Relaxed point defects in ZnIn2SnN4 (I-42m)

Each is one defect in a periodic cell, named by the atoms that it adds and removes. Nearby atoms may have rearranged, and its site needn't be the most stable one. Unless it was free, the lattice is the bulk crystal's, which may come from another functional.

One N vacancy (In16N31Sn8Zn8, charge +1), loosely relaxed in r2SCAN+rVV10:
63
Lattice="-9.7202 0 0 0 -9.7202 0 -4.8601 -4.8601 9.7635" pbc="T T T"
Zn -4.865 -4.863 0.005
Sn -7.283 -2.428 0.011
Zn -4.882 -0.01 0.012
N -1.216 -8.527 1.139
N -3.66 -6.076 1.15
N -1.208 -3.669 1.135
N -3.663 -1.215 1.138
N -6.112 -8.523 1.182
N -8.513 -6.106 1.17
N -6.073 -3.658 1.157
N -8.528 -1.21 1.15
In -2.447 -9.732 2.426
In -9.703 -7.359 2.444
In -4.857 -7.301 2.436
In -7.298 -4.862 2.437
In -2.419 -4.88 2.43
In -9.733 -2.451 2.429
In -4.878 -2.417 2.438
In -7.372 -9.695 2.464
N -10.954 -10.956 3.717
N -6.115 -10.901 3.721
N -3.638 -8.502 3.726
N -10.901 -6.117 3.717
N -6.064 -6.069 3.725
N -8.497 -3.643 3.726
N -3.628 -3.633 3.714
Sn -9.695 -9.695 4.784
Zn -7.299 -12.146 4.876
Sn -4.857 -9.715 4.872
Zn -2.429 -7.293 4.868
Sn -9.711 -4.865 4.869
Sn -4.836 -4.834 4.885
Zn -12.147 -2.43 4.878
Zn -7.084 -7.09 5.079
N -8.516 -10.913 5.99
N -3.642 -10.939 6.021
N -10.908 -8.499 5.986
N -6.077 -8.497 6.035
N -8.496 -6.088 6.035
N -3.635 -6.088 6.023
N -10.936 -3.651 6.014
N -6.087 -3.636 6.025
In -9.724 -12.141 7.299
In -4.86 -12.146 7.319
In -12.124 -9.725 7.294
In -7.308 -9.723 7.317
In -9.723 -7.303 7.326
In -4.834 -7.292 7.348
In -12.146 -4.863 7.317
In -7.291 -4.839 7.347
N -13.371 -13.377 8.602
N -8.539 -13.367 8.619
N -10.929 -10.935 8.608
N -6.078 -10.931 8.599
N -13.341 -8.524 8.614
N -8.518 -8.52 8.612
N -10.933 -6.076 8.609
N -6.078 -6.082 8.608
Sn -12.153 -12.158 9.748
Zn -4.867 -4.865 9.745
Sn -7.293 -12.145 9.76
Zn -4.86 -9.74 9.757
Sn -7.298 -7.304 9.762

One Zn vacancy (In16N32Sn8Zn7, charge -2), relaxed in r2SCAN+rVV10:
63
Lattice="-9.7202 0 0 0 -9.7202 0 -4.8601 -4.8601 9.7635" pbc="T T T"
Sn -2.436 -7.287 0.016
Sn -7.287 -2.436 0.013
N -8.498 -6.057 1.149
N -3.678 -6.046 1.149
N -6.048 -3.676 1.149
N -3.666 -1.225 1.149
N -6.059 -8.497 1.152
N -1.301 -8.422 1.226
N -1.227 -3.664 1.153
N -8.42 -1.305 1.226
In -7.303 -9.726 2.409
In -2.421 -9.717 2.41
In -9.726 -7.302 2.409
In -4.852 -7.287 2.444
In -7.288 -4.852 2.443
In -2.437 -4.871 2.443
In -9.718 -2.421 2.411
In -4.871 -2.436 2.442
N -10.951 -10.951 3.727
N -6.076 -10.937 3.732
N -8.494 -8.494 3.724
N -3.646 -8.509 3.735
N -10.934 -6.076 3.734
N -6.077 -6.077 3.74
N -8.506 -3.647 3.734
N -3.647 -3.647 3.74
Sn -9.722 -9.721 4.857
Sn -4.861 -9.723 4.88
Zn -7.29 -7.291 4.889
Zn -2.43 -7.292 4.868
Sn -9.72 -4.863 4.88
Sn -4.862 -4.861 4.904
Zn -7.294 -2.427 4.866
Zn -2.435 -2.435 4.891
N -8.504 -10.938 6.018
N -3.646 -10.938 6.025
N -10.939 -8.504 6.016
N -6.078 -8.508 6.022
N -8.506 -6.079 6.025
N -3.632 -6.09 6.034
N -10.935 -3.646 6.023
N -6.092 -3.631 6.032
In -9.729 -12.148 7.316
In -12.146 -9.731 7.315
In -7.295 -9.714 7.317
In -9.713 -7.297 7.316
In -4.867 -7.282 7.347
In -12.161 -4.856 7.348
In -7.28 -4.867 7.349
In -4.857 -12.165 7.35
N -13.277 -13.281 8.535
N -6.161 -6.165 8.535
N -8.521 -13.358 8.607
N -10.905 -10.908 8.608
N -6.085 -10.922 8.608
N -13.356 -8.524 8.606
N -8.535 -8.538 8.609
N -10.919 -6.087 8.606
Sn -12.145 -12.146 9.746
Sn -7.297 -7.297 9.745
Zn -9.721 -9.722 9.759
Zn -4.863 -9.72 9.761
Zn -9.722 -4.86 9.76

One Zn vacancy (In16N32Sn8Zn7, charge -1, atomic moments summing to 0.7 μB), loosely relaxed in r2SCAN+rVV10:
63
Lattice="-9.7202 0 0 0 -9.7202 0 -4.8601 -4.8601 9.7635" pbc="T T T"
Sn -7.27 -7.271 0.026
Sn -2.436 -7.286 0.026
Zn -4.865 -4.86 0.011
Zn -0.002 -4.861 0
Sn -2.453 -2.454 0.024
Sn -7.287 -2.436 0.02
Zn -4.862 0 0
N -6.056 -8.504 1.161
N -1.282 -8.441 1.201
N -8.504 -6.056 1.158
N -3.68 -6.044 1.15
N -6.047 -3.676 1.154
N -1.22 -3.668 1.161
N -8.44 -1.284 1.2
N -3.666 -1.219 1.158
In -7.31 -9.732 2.413
In -2.413 -9.709 2.412
In -9.735 -7.31 2.412
In -9.712 -2.413 2.413
In -4.847 -7.287 2.452
In -7.288 -4.85 2.453
In -2.436 -4.876 2.452
In -4.873 -2.435 2.452
N -10.948 -10.949 3.726
N -6.081 -10.936 3.736
N -8.495 -8.496 3.725
N -3.642 -8.511 3.739
N -10.932 -6.08 3.739
N -6.078 -6.08 3.742
N -8.507 -3.642 3.737
N -3.644 -3.645 3.743
Sn -9.723 -9.721 4.859
Sn -4.861 -9.723 4.876
Zn -7.293 -7.292 4.884
Zn -2.426 -7.296 4.867
Sn -9.72 -4.861 4.876
Sn -4.862 -4.861 4.898
Zn -7.298 -2.423 4.866
Zn -2.432 -2.431 4.883
N -8.505 -10.937 6.022
N -3.64 -10.939 6.027
N -10.938 -8.504 6.02
N -6.085 -8.509 6.023
N -8.505 -6.083 6.027
N -3.633 -6.091 6.033
N -10.935 -3.638 6.023
N -6.093 -3.631 6.03
In -9.722 -12.148 7.315
In -4.881 -12.139 7.329
In -12.147 -9.724 7.313
In -7.295 -9.72 7.316
In -9.719 -7.296 7.314
In -4.844 -7.309 7.327
In -12.135 -4.879 7.326
In -7.305 -4.844 7.33
N -13.228 -13.232 8.482
N -6.211 -6.216 8.482
N -8.523 -13.356 8.614
N -10.91 -10.911 8.609
N -6.087 -10.921 8.614
N -13.355 -8.527 8.612
N -8.534 -8.535 8.61
N -10.916 -6.088 8.613

One Sn vacancy (In16N32Sn7Zn8, charge -4), loosely relaxed in r2SCAN+rVV10:
63
Lattice="-9.7202 0 0 0 -9.7202 0 -4.8601 -4.8601 9.7635" pbc="T T T"
Zn -9.727 -9.719 0.031
Sn -7.297 -7.296 0
Sn -2.427 -2.426 -0.001
N -6.073 -8.532 1.127
N -8.533 -6.078 1.13
N -3.661 -6.063 1.144
N -6.065 -3.659 1.147
N -1.193 -3.65 1.128
N -3.646 -1.191 1.129
N -1.224 -8.499 1.164
N -8.503 -1.22 1.158
In -4.885 -7.305 2.422
In -7.305 -4.889 2.422
In -2.418 -4.839 2.422
In -4.835 -2.42 2.421
In -7.352 -9.696 2.518
In -2.367 -9.75 2.526
In -9.696 -7.359 2.528
In -9.749 -2.369 2.518
N -11.048 -11.057 3.714
N -6.051 -10.956 3.708
N -3.668 -8.489 3.714
N -8.378 -8.39 3.71
N -10.955 -6.055 3.715
N -6.053 -6.056 3.714
N -8.489 -3.67 3.708
N -3.663 -3.666 3.715
Sn -4.865 -9.72 4.88
Zn -12.145 -7.298 4.894
Zn -7.294 -7.286 4.863
Sn -9.723 -4.857 4.88
Sn -4.86 -4.86 4.882
Zn -7.294 -2.43 4.882
Zn -2.433 -2.427 4.862
N -3.674 -10.956 6.045
N -6.058 -8.481 6.041
N -3.662 -6.06 6.043
N -8.487 -6.049 6.044
N -10.962 -3.665 6.043
N -6.065 -3.658 6.036
N -8.376 -11.067 6.062
N -11.05 -8.392 6.052
In -9.704 -12.088 7.239
In -12.092 -9.695 7.237
In -7.355 -9.739 7.238
In -9.748 -7.349 7.237
In -4.892 -12.138 7.335
In -4.838 -7.303 7.336
In -12.142 -4.885 7.337
In -7.304 -4.832 7.334
N -13.382 -13.378 8.611
N -8.532 -13.363 8.624
N -10.947 -10.942 8.599
N -6.081 -10.91 8.625
N -13.368 -8.53 8.63
N -8.501 -8.496 8.597
N -10.914 -6.075 8.63
N -6.066 -6.062 8.609
Zn -9.723 -9.719 9.727
Sn -7.296 -12.147 9.759
Zn -4.862 -9.723 9.761
Sn -12.149 -7.294 9.761
Zn -9.719 -4.862 9.76

One Sn vacancy (In16N32Sn7Zn8, charge -2, atomic moments summing to 1.4 μB), loosely relaxed in r2SCAN+rVV10:
63
Lattice="-9.7202 0 0 0 -9.7202 0 -4.8601 -4.8601 9.7635" pbc="T T T"
Zn -9.727 -9.719 0.016
Sn -7.283 -2.439 0.001
N -6.086 -8.537 1.149
N -8.517 -6.079 1.139
N -3.66 -6.063 1.147
N -6.062 -3.66 1.149
N -1.186 -3.638 1.149
N -3.643 -1.205 1.14
N -1.223 -8.5 1.15
N -8.508 -1.216 1.156
In -4.878 -7.298 2.421
In -7.292 -4.879 2.429
In -2.425 -4.845 2.422
In -4.844 -2.43 2.43
In -7.317 -9.744 2.494
In -2.418 -9.703 2.47
In -9.74 -7.305 2.469
In -9.701 -2.407 2.494
N -11.118 -11.102 3.643
N -8.338 -8.322 3.64
N -6.052 -10.96 3.724
N -3.668 -8.489 3.72
N -10.954 -6.055 3.72
N -6.063 -6.073 3.723
N -8.483 -3.671 3.723
N -3.649 -3.658 3.724
Zn -7.295 -12.149 4.901
Sn -4.865 -9.721 4.887
Zn -7.273 -7.272 4.908
Zn -2.451 -7.273 4.863
Sn -9.722 -4.857 4.887
Sn -4.857 -4.864 4.891
Zn -2.45 -2.448 4.907
N -8.412 -11.031 6.024
N -3.666 -10.957 6.046
N -6.062 -8.487 6.043
N -8.487 -6.057 6.045
N -3.65 -6.073 6.044
N -10.956 -3.66 6.044
N -6.063 -3.661 6.04
N -11.098 -8.345 6.09
In -9.688 -12.09 7.24
In -7.352 -9.755 7.24
In -4.891 -12.143 7.34
In -12.109 -9.733 7.272
In -9.71 -7.335 7.272
In -4.845 -7.302 7.336
In -12.142 -4.876 7.337
In -7.301 -4.833 7.34
N -13.379 -13.379 8.613
N -8.538 -13.369 8.629
N -10.933 -10.948 8.605
N -6.075 -10.906 8.63
N -13.357 -8.53 8.621
N -8.494 -8.509 8.603
N -10.913 -6.086 8.62
N -6.065 -6.066 8.611
Sn -7.304 -12.139 9.747
Zn -9.719 -9.721 9.734
Sn -12.152 -12.161 9.757
Zn -14.575 -9.723 9.762
Sn -7.282 -7.291 9.759
Zn -9.72 -4.867 9.763

One Sn vacancy (In16N32Sn7Zn8, charge -3, atomic moments summing to 0.7 μB), loosely relaxed in r2SCAN+rVV10:
63
Lattice="-9.7202 0 0 0 -9.7202 0 -4.8601 -4.8601 9.7635" pbc="T T T"
Zn -9.726 -9.722 0.021
Zn -4.858 -9.72 0.003
Zn -0.003 -4.866 0.002
N -6.077 -8.523 1.141
N -8.526 -6.083 1.14
N -3.663 -6.059 1.145
N -6.065 -3.658 1.149
N -1.199 -3.649 1.14
N -3.641 -1.197 1.14
N -1.224 -8.501 1.157
N -8.505 -1.22 1.156
In -4.876 -7.297 2.425
In -7.301 -4.879 2.424
In -2.425 -4.845 2.425
In -4.842 -2.424 2.424
In -7.318 -9.731 2.49
In -2.397 -9.72 2.498
In -9.73 -7.325 2.494
In -9.72 -2.402 2.494
N -8.335 -8.343 3.648
N -11.091 -11.098 3.66
N -6.048 -10.956 3.72
N -3.668 -8.487 3.719
N -10.956 -6.054 3.72
N -6.066 -6.067 3.721
N -8.488 -3.673 3.719
N -3.655 -3.657 3.724
Zn -2.439 -12.157 4.898
Zn -7.298 -12.146 4.893
Sn -4.859 -9.72 4.891
Zn -12.149 -7.294 4.891
Zn -7.284 -7.279 4.899
Sn -9.724 -4.861 4.891
Sn -4.863 -4.86 4.895
N -8.397 -11.044 6.041
N -6.059 -8.485 6.047
N -11.045 -8.394 6.038
N -3.66 -6.065 6.039
N -10.958 -3.663 6.049
N -6.069 -3.655 6.04
N -3.666 -10.955 6.052
N -8.489 -6.056 6.051
In -9.697 -12.082 7.241
In -12.084 -9.687 7.24
In -7.359 -9.745 7.242
In -9.756 -7.355 7.242
In -4.889 -12.14 7.339
In -4.832 -7.305 7.339
In -12.142 -4.891 7.339
In -7.304 -4.833 7.339
N -13.38 -13.38 8.612
N -8.536 -13.363 8.628
N -10.945 -10.939 8.6
N -6.08 -10.909 8.628
N -13.369 -8.537 8.635
N -8.503 -8.497 8.599
N -10.908 -6.072 8.635
N -6.066 -6.066 8.611
Zn -9.724 -9.716 9.727
Sn -12.154 -12.155 9.754
Sn -7.302 -12.141 9.754
Sn -12.145 -7.298 9.751
Sn -7.288 -7.29 9.757

One Sn vacancy (In16N32Sn7Zn8, charge -1, atomic moments summing to 2.1 μB), relaxed in r2SCAN+rVV10:
63
Lattice="-9.7202 0 0 0 -9.7202 0 -4.8601 -4.8601 9.7635" pbc="T T T"
Zn -0.008 -9.717 0.014
Sn -7.306 -7.301 0.004
Sn -2.424 -2.419 0.003
N -6.081 -8.532 1.139
N -8.531 -6.075 1.138
N -3.661 -6.061 1.144
N -6.066 -3.656 1.144
N -1.192 -3.642 1.138
N -8.509 -1.214 1.143
N -3.648 -1.194 1.138
N -1.221 -8.502 1.152
In -4.878 -7.297 2.421
In -7.298 -4.876 2.419
In -2.425 -4.844 2.421
In -4.846 -2.425 2.42
In -7.323 -9.732 2.476
In -2.407 -9.711 2.478
In -9.733 -7.316 2.48
In -9.711 -2.401 2.474
N -11.089 -11.088 3.663
N -6.062 -10.954 3.714
N -3.666 -8.49 3.718
N -8.355 -8.355 3.663
N -10.953 -6.056 3.719
N -6.073 -6.072 3.717
N -8.488 -3.66 3.714
N -3.649 -3.649 3.719
Zn -7.251 -2.471 4.841
Sn -4.867 -9.721 4.875
Zn -7.285 -7.268 4.895
Zn -2.453 -7.271 4.853
Sn -9.722 -4.854 4.875
Sn -4.86 -4.862 4.873
Zn -2.452 -2.438 4.897
N -3.671 -10.955 6.037
N -6.066 -8.483 6.031
N -3.653 -6.071 6.031
N -8.487 -6.049 6.036
N -10.96 -3.657 6.033
N -6.065 -3.658 6.034
N -11.105 -8.338 6.114
N -8.287 -11.158 6.162
In -4.88 -12.15 7.334
In -9.756 -12.149 7.305
In -12.137 -9.743 7.282
In -7.295 -9.687 7.301
In -9.7 -7.304 7.279
In -4.849 -7.289 7.329
In -12.155 -4.875 7.328
In -7.293 -4.841 7.334
N -13.379 -13.378 8.61
N -8.524 -13.363 8.619
N -10.942 -10.937 8.612
N -6.079 -10.918 8.617
N -13.362 -8.523 8.609
N -8.507 -8.501 8.608
N -10.919 -6.08 8.609
N -6.067 -6.065 8.61
Zn -9.724 -9.717 9.745
Sn -7.299 -12.142 9.761
Zn -4.857 -9.719 9.758
Sn -12.147 -7.295 9.759
Zn -9.724 -4.865 9.759

One In vacancy (In15N32Sn8Zn8, charge -3), loosely relaxed in r2SCAN+rVV10:
63
Lattice="-9.7202 0 0 0 -9.7202 0 -4.8601 -4.8601 9.7635" pbc="T T T"
Zn -4.852 -9.697 0.004
Zn -0.009 -9.698 0.014
Sn -7.356 -7.261 0.04
Sn -2.36 -7.315 0.041
Zn -9.713 -4.874 0.017
Zn -4.868 -4.879 0.009
Sn -7.278 -2.437 0.014
Sn -2.439 -2.421 0.013
N -1.187 -8.553 1.095
N -6.082 -8.505 1.137
N -3.635 -6.071 1.139
N -8.531 -6.024 1.09
N -1.214 -3.64 1.149
N -8.505 -1.217 1.143
N -6.069 -3.662 1.167
N -3.651 -1.196 1.163
In -2.358 -9.641 2.417
In -4.861 -7.287 2.424
In -7.367 -4.935 2.419
In -4.858 -2.43 2.438
In -7.369 -9.64 2.453
In -2.347 -4.942 2.459
In -9.72 -2.425 2.452
N -10.939 -10.922 3.734
N -6.094 -10.935 3.704
N -3.653 -8.505 3.728
N -6.067 -6.069 3.728
N -8.503 -3.652 3.735
N -3.623 -3.642 3.707
N -8.455 -8.472 3.784
N -10.971 -6.11 3.786
Sn -9.698 -9.646 4.832
Sn -9.745 -4.925 4.839
Zn -7.312 -12.137 4.865
Sn -4.872 -9.728 4.862
Zn -12.134 -7.277 4.862
Zn -7.308 -7.29 4.863
Sn -4.851 -4.846 4.863
Zn -12.131 -2.435 4.866
N -8.521 -10.935 6.023
N -3.641 -10.944 6.022
N -10.955 -8.506 6.047
N -6.064 -8.506 6.037
N -3.661 -6.067 6.042
N -10.924 -3.636 6.026
N -6.082 -3.627 6.019
N -8.485 -6.066 6.051
In -9.717 -12.149 7.317
In -4.861 -12.147 7.327
In -12.145 -9.733 7.332
In -7.306 -9.723 7.304
In -9.718 -7.289 7.31
In -4.859 -7.291 7.319
In -12.134 -4.853 7.307
In -7.291 -4.842 7.334
N -13.359 -13.38 8.588
N -8.507 -13.35 8.61
N -10.927 -10.948 8.609
N -6.079 -10.915 8.59
N -13.356 -8.489 8.597
N -8.515 -8.51 8.615
N -10.922 -6.07 8.614
N -6.079 -6.093 8.597

One In vacancy (In15N32Sn8Zn8, charge -1, atomic moments summing to 1.4 μB), loosely relaxed in r2SCAN+rVV10:
63
Lattice="-9.7202 0 0 0 -9.7202 0 -4.8601 -4.8601 9.7635" pbc="T T T"
Zn -4.858 -9.704 0.013
Sn -7.334 -7.308 0.019
Sn -7.275 -2.435 0.016
Sn -2.436 -2.416 0.004
N -1.22 -8.581 1.043
N -8.516 -5.98 1.039
N -3.645 -6.077 1.139
N -1.207 -3.631 1.143
N -8.497 -1.215 1.149
N -6.087 -8.515 1.151
N -6.068 -3.675 1.166
N -3.636 -1.184 1.164
In -4.865 -7.298 2.43
In -7.333 -4.924 2.441
In -2.403 -4.878 2.407
In -9.715 -2.417 2.448
In -4.86 -2.422 2.44
In -2.369 -9.67 2.453
In -7.375 -9.641 2.475
N -10.928 -10.93 3.741
N -6.092 -10.935 3.707
N -3.647 -8.507 3.728
N -6.067 -6.081 3.73
N -8.496 -3.652 3.723
N -3.62 -3.646 3.715
N -8.495 -8.443 3.767
N -11.061 -6.03 3.855
Sn -9.69 -9.654 4.842
Zn -7.302 -12.134 4.869
Sn -4.871 -9.732 4.868
Zn -7.307 -7.305 4.86
Zn -2.442 -7.332 4.899
Sn -9.675 -4.887 4.886
Sn -4.856 -4.852 4.867
Zn -12.131 -2.429 4.869
N -8.519 -10.943 6.029
N -3.635 -10.948 6.02
N -6.059 -8.499 6.036
N -3.634 -6.072 6.026
N -10.927 -3.658 6.017
N -6.08 -3.634 6.017
N -10.949 -8.511 6.054
N -8.475 -6.084 6.062
In -9.716 -12.153 7.316
In -4.861 -12.147 7.313
In -12.147 -9.738 7.327
In -7.306 -9.713 7.293
In -9.72 -7.297 7.324
In -4.849 -7.294 7.317
In -12.132 -4.865 7.319
In -7.28 -4.846 7.332
N -13.367 -13.384 8.583
N -8.504 -13.364 8.617
N -10.942 -10.959 8.619
N -6.076 -10.911 8.577
N -13.352 -8.498 8.606
N -8.509 -8.512 8.621
N -10.918 -6.072 8.623
N -6.059 -6.075 8.608
Zn -4.885 -9.701 9.737
Sn -7.258 -12.133 9.759
Zn -9.728 -9.737 9.761
Zn -14.55 -4.865 9.761

One In vacancy (In15N32Sn8Zn8, charge -2, atomic moments summing to 0.7 μB), loosely relaxed in r2SCAN+rVV10:
63
Lattice="-9.7202 0 0 0 -9.7202 0 -4.8601 -4.8601 9.7635" pbc="T T T"
Zn -4.854 -9.7 0.01
Sn -7.324 -7.304 0.007
Sn -2.39 -7.274 0.014
Zn -4.866 -4.874 0.015
Sn -7.277 -2.435 0.015
Sn -2.441 -2.421 0.017
N -1.209 -8.587 1.033
N -8.5 -5.983 1.018
N -6.081 -8.51 1.149
N -3.637 -6.066 1.149
N -8.503 -1.22 1.148
N -6.079 -3.675 1.175
N -1.218 -3.638 1.152
N -3.641 -1.181 1.172
In -4.86 -7.288 2.433
In -4.859 -2.429 2.449
In -7.365 -9.65 2.467
In -2.36 -9.647 2.451
In -7.362 -4.929 2.452
In -2.351 -4.931 2.471
In -9.721 -2.427 2.455
N -10.932 -10.922 3.74
N -6.092 -10.936 3.712
N -3.648 -8.5 3.733
N -6.07 -6.076 3.731
N -8.509 -3.654 3.74
N -3.627 -3.642 3.714
N -8.467 -8.465 3.772
N -10.964 -6.119 3.773
Sn -9.694 -9.643 4.839
Sn -9.749 -4.93 4.842
Zn -7.313 -12.138 4.87
Sn -4.87 -9.725 4.869
Zn -12.128 -7.275 4.866
Zn -7.314 -7.295 4.864
Sn -4.851 -4.85 4.87
Zn -12.13 -2.436 4.871
N -8.521 -10.933 6.029
N -3.638 -10.942 6.023
N -6.065 -8.5 6.038
N -3.66 -6.073 6.044
N -10.921 -3.638 6.031
N -6.085 -3.63 6.021
N -10.954 -8.503 6.051
N -8.488 -6.069 6.053
In -9.718 -12.15 7.315
In -4.86 -12.147 7.313
In -12.144 -9.731 7.325
In -7.311 -9.71 7.299
In -9.719 -7.288 7.315
In -4.861 -7.29 7.321
In -12.129 -4.864 7.3
In -7.293 -4.846 7.327
N -13.361 -13.385 8.578
N -8.503 -13.353 8.621
N -10.93 -10.943 8.619
N -6.079 -10.91 8.578
N -13.355 -8.495 8.605
N -8.518 -8.508 8.624
N -10.92 -6.07 8.623
N -6.082 -6.085 8.606
Zn -4.885 -9.703 9.748
Zn -14.558 -4.869 9.749

One interstitial N atom (In16N33Sn8Zn8, charge +1, atomic moments summing to 1.5 μB), loosely relaxed in r2SCAN+rVV10:
65
Lattice="-9.7202 0 0 0 -9.7202 0 -4.8601 -4.8601 9.7635" pbc="T T T"
Zn -0.03 -9.698 0.014
Sn -2.46 -7.284 0.009
Zn -4.908 -4.852 0
N -8.464 -6.133 1.138
N -3.709 -6.075 1.144
N -8.507 -1.16 1.141
N -6.079 -8.508 1.15
N -1.243 -8.504 1.157
N -10.242 -3.828 1.227
N -6.099 -3.64 1.157
N -3.772 -1.125 1.175
N -1.76 -3.463 1.304
In -9.742 -7.274 2.424
In -7.312 -4.871 2.434
In -7.287 -9.671 2.451
In -2.456 -9.717 2.45
In -4.904 -7.309 2.455
In -4.92 -2.412 2.467
In -2.649 -4.974 2.611
In -9.521 -2.274 2.624
N -10.957 -10.932 3.746
N -8.528 -8.479 3.727
N -3.665 -8.5 3.739
N -10.959 -6.074 3.732
N -6.114 -6.089 3.737
N -6.12 -10.915 3.755
N -8.445 -3.651 3.8
N -3.739 -3.619 3.798
Zn -7.282 -12.115 4.943
Zn -2.463 -12.148 4.891
Sn -9.736 -9.683 4.893
Sn -4.888 -9.705 4.901
Zn -7.324 -7.285 4.893
Zn -2.477 -7.291 4.888
Sn -4.947 -4.865 4.926
Sn -9.742 -4.844 4.883
N -8.525 -10.911 6.042
N -3.664 -10.936 6.033
N -10.986 -8.484 6.002
N -6.115 -8.485 6.043
N -8.53 -6.071 6.032
N -3.684 -6.08 6.035
N -10.969 -3.629 6.023
N -6.119 -3.619 6.068
In -4.871 -12.152 7.323
In -9.738 -12.142 7.307
In -12.141 -9.731 7.29
In -7.318 -9.696 7.337
In -9.8 -7.264 7.273
In -4.892 -7.294 7.337
In -12.187 -4.854 7.304
In -7.336 -4.83 7.315
N -13.394 -13.378 8.609
N -8.539 -13.353 8.615
N -10.941 -10.931 8.599
N -6.096 -10.926 8.613
N -13.345 -8.506 8.57
N -8.599 -8.494 8.576
N -10.965 -6.055 8.602
N -6.106 -6.056 8.621
Zn -14.378 -9.915 9.574
Sn -7.542 -7.103 9.64
Zn -9.789 -14.532 9.744
Sn -12.132 -12.185 9.735
Sn -12.168 -7.28 9.762

One interstitial N atom (In16N33Sn8Zn8, charge +3), loosely relaxed in r2SCAN+rVV10:
65
Lattice="-9.7202 0 0 0 -9.7202 0 -4.8601 -4.8601 9.7635" pbc="T T T"
Zn -4.805 -9.701 0.019
Zn -0.03 -9.702 0.018
Sn -7.413 -7.4 0.01
Zn -9.638 -4.837 0.019
Zn -5.898 -4.85 0.002
Sn -7.403 -2.29 0.017
Sn -2.213 -2.368 0.16
N -3.387 -5.708 0.868
N -6.026 -8.476 1.122
N -1.209 -8.48 1.193
N -8.513 -6.089 1.172
N -1.014 -3.606 1.25
N -3.615 -1.236 1.152
N -8.553 -1.083 1.2
N -6.31 -3.524 1.27
In -4.871 -7.216 2.382
In -4.872 -2.434 2.432
In -7.257 -9.656 2.47
In -2.421 -9.7 2.47
In -9.71 -7.284 2.495
In -7.403 -4.869 2.555
In -2.236 -4.721 2.567
In -9.603 -2.342 2.58
N -6.081 -10.928 3.718
N -3.627 -8.408 3.666
N -6.056 -6.06 3.709
N -3.632 -3.634 3.709
N -10.923 -10.89 3.774
N -8.477 -8.472 3.768
N -10.909 -6.078 3.789
N -8.507 -3.639 3.864
Sn -4.856 -9.664 4.793
Zn -12.124 -12.127 4.873
Zn -7.255 -12.141 4.913
Sn -9.692 -9.68 4.924
Zn -12.138 -7.265 4.899
Zn -7.28 -7.27 4.894
Sn -4.833 -4.863 4.873
Sn -9.716 -4.869 4.994
N -3.661 -10.912 5.924
N -6.053 -8.46 6.006
N -3.616 -6.074 6.026
N -6.067 -3.655 6.02
N -8.488 -10.918 6.082
N -10.923 -8.483 6.078
N -8.486 -6.131 6.122
N -10.949 -3.61 6.069
In -4.757 -12.193 7.221
In -7.097 -9.821 7.22
In -12.267 -9.679 7.228
In -4.848 -7.253 7.304
In -12.122 -4.879 7.324
In -7.282 -4.844 7.331
In -9.736 -12.112 7.362
In -9.735 -7.314 7.397
N -11.194 -11.04 8.506
N -13.426 -13.463 8.589
N -8.475 -13.309 8.64
N -5.897 -10.933 8.559
N -13.368 -8.458 8.615
N -6.065 -6.063 8.61
N -10.886 -6.065 8.668
N -8.235 -8.823 8.959
Sn -7.087 -12.181 9.647
N -8.825 -9.731 9.747

One interstitial N atom (In16N33Sn8Zn8, charge -1), loosely relaxed in r2SCAN+rVV10:
65
Lattice="-9.7202 0 0 0 -9.7202 0 -4.8601 -4.8601 9.7635" pbc="T T T"
Zn -9.717 -9.714 0.029
Sn -7.283 -7.284 0.023
Zn -4.864 -4.863 0.019
Sn -2.421 -2.428 0.018
N -5.99 -8.522 1.059
N -1.243 -8.484 1.102
N -8.517 -5.997 1.063
N -8.483 -1.235 1.104
N -3.666 -6.066 1.172
N -6.065 -3.662 1.17
N -1.2 -3.636 1.172
N -3.632 -1.204 1.165
In -7.227 -9.728 2.379
In -9.73 -7.233 2.379
In -2.428 -4.855 2.447
In -4.853 -2.427 2.444
In -2.38 -9.705 2.458
In -4.898 -7.304 2.459
In -7.303 -4.896 2.456
In -9.702 -2.377 2.461
N -9.071 -9.058 3.386
N -7.955 -7.968 3.436
N -6.082 -10.945 3.74
N -3.641 -8.506 3.739
N -10.942 -6.086 3.741
N -5.996 -5.998 3.745
N -8.505 -3.645 3.739
N -3.638 -3.639 3.725
N -11.073 -11.074 3.76
Zn -7.3 -12.149 4.885
Sn -4.872 -9.715 4.89
Zn -12.15 -7.299 4.888
Sn -9.717 -4.873 4.89
Sn -4.822 -4.822 4.909
Zn -2.496 -2.491 4.924
Sn -9.888 -9.884 4.98
Zn -7.175 -7.161 4.978
N -3.622 -6.071 6.049
N -6.074 -3.622 6.046
N -8.516 -10.988 6.082
N -3.67 -10.95 6.056
N -10.986 -8.511 6.087
N -6.06 -8.492 6.073
N -8.499 -6.058 6.083
N -10.953 -3.669 6.052
In -7.31 -9.713 7.315
In -9.715 -7.31 7.327
In -4.845 -7.271 7.34
In -7.267 -4.846 7.343
In -9.742 -12.191 7.358
In -4.879 -12.143 7.367
In -12.192 -9.741 7.364
In -12.145 -4.876 7.367
N -13.367 -13.367 8.631
N -8.497 -13.377 8.606
N -10.926 -10.93 8.617
N -6.102 -10.91 8.618
N -13.386 -8.509 8.611
N -8.506 -8.512 8.632
N -10.911 -6.099 8.621
N -6.063 -6.068 8.629
Zn -4.892 -9.684 9.745
Zn -9.674 -4.889 9.738
Sn -7.328 -12.132 9.759
Sn -12.139 -7.327 9.759
